Relaxed structures from a DFT study of CHF3 adsorbed on Ir(111), with a quarter layer of O in fcc hollows (2×2)

They can include metastable forms and reference structures, such as a clean host or a free molecule. Learned potentials proposed many of the starting structures, and made any amorphous part.

A slab (CF3HIr64O4), relaxed in r2SCAN+rVV10 with the first 32 atoms held:
73
Lattice="10.8437 0 0 -5.4218 9.3909 0 0 0 25" pbc="T T F"
Ir 0 1.565 5
Ir 2.711 1.565 5
Ir 5.422 1.565 5
Ir 8.133 1.565 5
Ir -1.355 3.913 5
Ir 1.355 3.913 5
Ir 4.066 3.913 5
Ir 6.777 3.913 5
Ir -2.711 6.261 5
Ir 0 6.261 5
Ir 2.711 6.261 5
Ir 5.422 6.261 5
Ir -4.066 8.608 5
Ir -1.355 8.608 5
Ir 1.355 8.608 5
Ir 4.066 8.608 5
Ir 1.355 0.783 7.213
Ir 4.066 0.783 7.213
Ir 6.777 0.783 7.213
Ir 9.488 0.783 7.213
Ir 0 3.13 7.213
Ir 2.711 3.13 7.213
Ir 5.422 3.13 7.213
Ir 8.133 3.13 7.213
Ir -1.355 5.478 7.213
Ir 1.355 5.478 7.213
Ir 4.066 5.478 7.213
Ir 6.777 5.478 7.213
Ir -2.711 7.826 7.213
Ir 0 7.826 7.213
Ir 2.711 7.826 7.213
Ir 5.422 7.826 7.213
Ir -1.351 2.35 9.386
Ir 1.358 2.345 9.398
Ir 4.071 2.349 9.384
Ir 6.782 2.345 9.396
Ir -2.703 4.691 9.381
Ir 0.001 4.692 9.385
Ir 2.719 4.691 9.379
Ir 5.422 4.691 9.383
Ir -4.062 7.045 9.383
Ir -1.352 7.041 9.396
Ir 1.36 7.045 9.382
Ir 4.07 7.042 9.399
Ir -5.414 9.385 9.378
Ir -2.71 9.387 9.383
Ir 0.008 9.386 9.38
Ir 2.711 9.386 9.381
Ir 0.061 1.597 11.628
Ir 2.649 1.601 11.636
Ir 5.482 1.599 11.633
Ir 8.07 1.599 11.628
Ir 1.359 3.843 11.632
Ir 6.775 3.843 11.63
Ir -1.354 3.912 11.566
Ir 4.068 3.912 11.56
Ir -2.651 6.299 11.631
Ir -0.064 6.3 11.633
Ir 2.77 6.295 11.634
Ir 5.359 6.297 11.636
Ir -1.355 8.54 11.633
Ir 4.066 8.541 11.631
Ir -4.066 8.608 11.56
Ir 1.358 8.608 11.56
O 4.067 0.783 12.828
O 9.487 0.785 12.839
O 1.351 5.477 12.826
O 6.781 5.476 12.825
F -1.324 4.076 14.352
H -1.197 2.118 14.8
F 7.802 2.887 14.956
C -1.722 3.022 15.112
F -1.47 3.326 16.383

A slab (CF3HIr64O4), relaxed in r2SCAN+rVV10 with the first 32 atoms held:
73
Lattice="10.8437 0 0 -5.4218 9.3909 0 0 0 25" pbc="T T F"
Ir 0 1.565 5
Ir 2.711 1.565 5
Ir 5.422 1.565 5
Ir 8.133 1.565 5
Ir -1.355 3.913 5
Ir 1.355 3.913 5
Ir 4.066 3.913 5
Ir 6.777 3.913 5
Ir -2.711 6.261 5
Ir 0 6.261 5
Ir 2.711 6.261 5
Ir 5.422 6.261 5
Ir -4.066 8.608 5
Ir -1.355 8.608 5
Ir 1.355 8.608 5
Ir 4.066 8.608 5
Ir 1.355 0.783 7.213
Ir 4.066 0.783 7.213
Ir 6.777 0.783 7.213
Ir 9.488 0.783 7.213
Ir 0 3.13 7.213
Ir 2.711 3.13 7.213
Ir 5.422 3.13 7.213
Ir 8.133 3.13 7.213
Ir -1.355 5.478 7.213
Ir 1.355 5.478 7.213
Ir 4.066 5.478 7.213
Ir 6.777 5.478 7.213
Ir -2.711 7.826 7.213
Ir 0 7.826 7.213
Ir 2.711 7.826 7.213
Ir 5.422 7.826 7.213
Ir -1.351 2.35 9.382
Ir 1.359 2.346 9.398
Ir 4.07 2.349 9.383
Ir 6.781 2.346 9.396
Ir -2.703 4.691 9.38
Ir 0.001 4.69 9.381
Ir 2.719 4.69 9.378
Ir 5.423 4.691 9.383
Ir -4.062 7.044 9.384
Ir -1.351 7.041 9.396
Ir 1.359 7.045 9.386
Ir 4.069 7.041 9.397
Ir -5.413 9.386 9.38
Ir -2.71 9.387 9.383
Ir 0.008 9.386 9.382
Ir 2.712 9.387 9.385
Ir 0.059 1.6 11.634
Ir 2.647 1.602 11.636
Ir 5.483 1.604 11.631
Ir 8.069 1.605 11.633
Ir 1.355 3.847 11.631
Ir 6.778 3.845 11.633
Ir -1.353 3.913 11.56
Ir 4.067 3.912 11.559
Ir -2.651 6.295 11.633
Ir -0.063 6.294 11.628
Ir 2.772 6.293 11.629
Ir 5.359 6.297 11.635
Ir -1.359 8.538 11.631
Ir 4.069 8.538 11.632
Ir -4.065 8.608 11.56
Ir 1.356 8.608 11.566
O 4.069 0.782 12.823
O 9.483 0.781 12.825
O 1.355 5.481 12.84
O 6.777 5.479 12.828
F 1.409 8.736 14.358
H 1.039 6.795 14.734
F -0.536 8.01 15.008
C 0.778 7.789 15.101
F 1.152 7.96 16.367

A slab (CF3HIr64O4), relaxed in r2SCAN+rVV10 with the first 32 atoms held:
73
Lattice="10.8437 0 0 -5.4218 9.3909 0 0 0 25" pbc="T T F"
Ir 0 1.565 5
Ir 2.711 1.565 5
Ir 5.422 1.565 5
Ir 8.133 1.565 5
Ir -1.355 3.913 5
Ir 1.355 3.913 5
Ir 4.066 3.913 5
Ir 6.777 3.913 5
Ir -2.711 6.261 5
Ir 0 6.261 5
Ir 2.711 6.261 5
Ir 5.422 6.261 5
Ir -4.066 8.608 5
Ir -1.355 8.608 5
Ir 1.355 8.608 5
Ir 4.066 8.608 5
Ir 1.355 0.783 7.213
Ir 4.066 0.783 7.213
Ir 6.777 0.783 7.213
Ir 9.488 0.783 7.213
Ir 0 3.13 7.213
Ir 2.711 3.13 7.213
Ir 5.422 3.13 7.213
Ir 8.133 3.13 7.213
Ir -1.355 5.478 7.213
Ir 1.355 5.478 7.213
Ir 4.066 5.478 7.213
Ir 6.777 5.478 7.213
Ir -2.711 7.826 7.213
Ir 0 7.826 7.213
Ir 2.711 7.826 7.213
Ir 5.422 7.826 7.213
Ir 1.359 2.346 9.399
Ir 4.07 2.349 9.383
Ir 6.781 2.346 9.396
Ir -1.351 2.35 9.383
Ir -2.703 4.691 9.38
Ir 0.001 4.69 9.382
Ir 2.719 4.69 9.378
Ir 5.423 4.691 9.383
Ir -4.062 7.044 9.384
Ir -1.351 7.041 9.397
Ir 1.36 7.045 9.386
Ir 4.07 7.041 9.397
Ir -5.413 9.386 9.38
Ir -2.71 9.387 9.383
Ir 0.008 9.387 9.381
Ir 2.712 9.387 9.386
Ir 0.059 1.6 11.634
Ir 2.648 1.602 11.636
Ir 5.482 1.603 11.631
Ir 8.069 1.605 11.633
Ir 1.356 3.846 11.631
Ir 6.777 3.845 11.633
Ir -1.353 3.912 11.56
Ir 4.067 3.913 11.56
Ir -2.651 6.295 11.633
Ir -0.063 6.295 11.631
Ir 2.771 6.292 11.626
Ir 5.359 6.297 11.635
Ir -1.358 8.538 11.632
Ir 4.07 8.539 11.63
Ir -4.065 8.608 11.56
Ir 1.357 8.608 11.566
O 4.07 0.781 12.826
O 9.483 0.781 12.825
O 1.356 5.481 12.84
O 6.776 5.479 12.828
F 1.347 8.783 14.351
H 1.347 6.82 14.79
F 3.137 7.708 14.963
C 1.809 7.755 15.11
F 1.529 8.037 16.38

A slab (CF3HIr64O4), relaxed in r2SCAN+rVV10 with the first 32 atoms held:
73
Lattice="10.8437 0 0 -5.4218 9.3909 0 0 0 25" pbc="T T F"
Ir 0 1.565 5
Ir 2.711 1.565 5
Ir 5.422 1.565 5
Ir 8.133 1.565 5
Ir -1.355 3.913 5
Ir 1.355 3.913 5
Ir 4.066 3.913 5
Ir 6.777 3.913 5
Ir -2.711 6.261 5
Ir 0 6.261 5
Ir 2.711 6.261 5
Ir 5.422 6.261 5
Ir -4.066 8.608 5
Ir -1.355 8.608 5
Ir 1.355 8.608 5
Ir 4.066 8.608 5
Ir 1.355 0.783 7.213
Ir 4.066 0.783 7.213
Ir 6.777 0.783 7.213
Ir 9.488 0.783 7.213
Ir 0 3.13 7.213
Ir 2.711 3.13 7.213
Ir 5.422 3.13 7.213
Ir 8.133 3.13 7.213
Ir -1.355 5.478 7.213
Ir 1.355 5.478 7.213
Ir 4.066 5.478 7.213
Ir 6.777 5.478 7.213
Ir -2.711 7.826 7.213
Ir 0 7.826 7.213
Ir 2.711 7.826 7.213
Ir 5.422 7.826 7.213
Ir -1.351 2.35 9.386
Ir 1.359 2.345 9.397
Ir 4.071 2.349 9.384
Ir 6.781 2.345 9.397
Ir -2.703 4.691 9.381
Ir 0.001 4.691 9.386
Ir 2.719 4.691 9.379
Ir 5.422 4.691 9.383
Ir -4.063 7.045 9.382
Ir -1.352 7.041 9.396
Ir 1.36 7.045 9.382
Ir 4.07 7.041 9.398
Ir -5.414 9.385 9.378
Ir -2.71 9.387 9.383
Ir 0.008 9.386 9.38
Ir 2.711 9.386 9.381
Ir 0.06 1.597 11.627
Ir 2.648 1.601 11.635
Ir 5.481 1.599 11.633
Ir 8.068 1.599 11.63
Ir 1.358 3.843 11.631
Ir 6.774 3.842 11.632
Ir -1.354 3.912 11.565
Ir 4.067 3.912 11.56
Ir -2.651 6.298 11.631
Ir -0.064 6.3 11.633
Ir 2.77 6.295 11.634
Ir 5.359 6.297 11.636
Ir -1.355 8.54 11.633
Ir 4.066 8.541 11.632
Ir -4.066 8.608 11.56
Ir 1.357 8.607 11.56
O 4.065 0.783 12.828
O 9.488 0.784 12.838
O 1.35 5.476 12.826
O 6.78 5.477 12.826
F -1.384 4.082 14.35
H 9.13 2.147 14.792
F 0.197 2.723 14.968
C -1.103 2.992 15.111
F -1.337 3.319 16.38

A slab (CF3HIr64O4), relaxed in rev-vdW-DF2 with the first 32 atoms held:
73
Lattice="10.9141 0 0 -5.4571 9.4519 0 0 0 25.1625" pbc="T T F"
Ir 0 1.575 5.032
Ir 2.729 1.575 5.032
Ir 5.457 1.575 5.032
Ir 8.186 1.575 5.032
Ir -1.364 3.938 5.032
Ir 1.364 3.938 5.032
Ir 4.092 3.938 5.032
Ir 6.821 3.938 5.032
Ir -2.729 6.302 5.032
Ir 0 6.302 5.032
Ir 2.729 6.302 5.032
Ir 5.457 6.302 5.032
Ir -4.092 8.664 5.032
Ir -1.364 8.664 5.032
Ir 1.364 8.664 5.032
Ir 4.092 8.664 5.032
Ir 1.364 0.788 7.26
Ir 4.092 0.788 7.26
Ir 6.821 0.788 7.26
Ir 9.55 0.788 7.26
Ir 0 3.15 7.26
Ir 2.729 3.15 7.26
Ir 5.457 3.15 7.26
Ir 8.186 3.15 7.26
Ir -1.364 5.514 7.26
Ir 1.364 5.514 7.26
Ir 4.092 5.514 7.26
Ir 6.821 5.514 7.26
Ir -2.729 7.877 7.26
Ir 0 7.877 7.26
Ir 2.729 7.877 7.26
Ir 5.457 7.877 7.26
Ir -1.361 2.364 9.445
Ir 4.096 2.364 9.445
Ir -2.722 4.722 9.442
Ir 0.001 4.722 9.444
Ir 2.735 4.721 9.44
Ir 5.458 4.723 9.445
Ir -4.089 7.09 9.445
Ir 1.367 7.09 9.445
Ir -5.45 9.448 9.441
Ir -2.728 9.449 9.445
Ir 0.006 9.448 9.442
Ir 2.729 9.449 9.446
Ir 1.367 2.362 9.466
Ir 6.824 2.361 9.464
Ir -1.361 7.087 9.464
Ir 4.096 7.087 9.463
Ir -1.362 3.938 11.635
Ir 4.093 3.938 11.635
Ir -4.092 8.664 11.635
Ir 1.366 8.663 11.636
Ir 0.054 1.608 11.707
Ir 2.67 1.609 11.71
Ir 5.512 1.609 11.705
Ir 8.127 1.611 11.708
Ir 1.364 3.878 11.705
Ir 6.821 3.875 11.706
Ir -2.674 6.333 11.706
Ir -0.058 6.333 11.704
Ir 2.783 6.331 11.699
Ir 5.399 6.335 11.709
Ir -1.366 8.6 11.705
Ir 4.094 8.601 11.704
O 4.095 0.787 12.92
O 9.547 0.786 12.92
O 1.364 5.518 12.934
O 6.821 5.514 12.921
F 1.318 8.71 14.69
H 1.454 6.718 15.022
F 3.198 7.716 15.224
C 1.86 7.672 15.387
F 1.579 7.858 16.689

A slab (CF3HIr64O4), relaxed in vdW-DF2 with the first 32 atoms held:
73
Lattice="11.2731 0 0 -5.6365 9.7628 0 0 0 25.99" pbc="T T F"
Ir 0 1.627 5.198
Ir 2.818 1.627 5.198
Ir 5.637 1.627 5.198
Ir 8.455 1.627 5.198
Ir -1.409 4.068 5.198
Ir 1.409 4.068 5.198
Ir 4.227 4.068 5.198
Ir 7.045 4.068 5.198
Ir -2.818 6.509 5.198
Ir 0 6.509 5.198
Ir 2.818 6.509 5.198
Ir 5.637 6.509 5.198
Ir -4.227 8.949 5.198
Ir -1.409 8.949 5.198
Ir 1.409 8.949 5.198
Ir 4.227 8.949 5.198
Ir 1.409 0.814 7.499
Ir 4.227 0.814 7.499
Ir 7.045 0.814 7.499
Ir 9.864 0.814 7.499
Ir 0 3.254 7.499
Ir 2.818 3.254 7.499
Ir 5.637 3.254 7.499
Ir 8.455 3.254 7.499
Ir -1.409 5.695 7.499
Ir 1.409 5.695 7.499
Ir 4.227 5.695 7.499
Ir 7.045 5.695 7.499
Ir -2.818 8.136 7.499
Ir 0 8.136 7.499
Ir 2.818 8.136 7.499
Ir 5.637 8.136 7.499
Ir -1.407 2.441 9.746
Ir 4.229 2.441 9.746
Ir -2.811 4.877 9.741
Ir 0 4.879 9.745
Ir 2.826 4.876 9.739
Ir 5.638 4.879 9.746
Ir -4.225 7.323 9.747
Ir 1.411 7.323 9.745
Ir -5.629 9.759 9.742
Ir -2.818 9.761 9.747
Ir 0.007 9.758 9.741
Ir 2.819 9.761 9.747
Ir 1.409 2.441 9.771
Ir 7.046 2.441 9.77
Ir -1.409 7.322 9.768
Ir 4.228 7.322 9.767
Ir -1.407 4.067 12.006
Ir 4.229 4.067 12.005
Ir -4.226 8.949 12.005
Ir 1.411 8.947 12.004
Ir 0.095 1.686 12.113
Ir 2.715 1.69 12.115
Ir 5.731 1.683 12.111
Ir 8.351 1.688 12.113
Ir 1.409 3.967 12.113
Ir 7.045 3.96 12.111
Ir -2.724 6.562 12.111
Ir -0.1 6.564 12.108
Ir 2.909 6.558 12.102
Ir 5.532 6.566 12.113
Ir -1.41 8.838 12.11
Ir 4.226 8.838 12.11
O 4.225 0.813 13.235
O 9.861 0.812 13.235
O 7.043 5.698 13.24
O 1.407 5.703 13.264
F 1.288 8.763 15.222
H 1.497 6.758 15.46
F 3.233 7.784 15.649
C 1.884 7.694 15.856
F 1.642 7.809 17.191
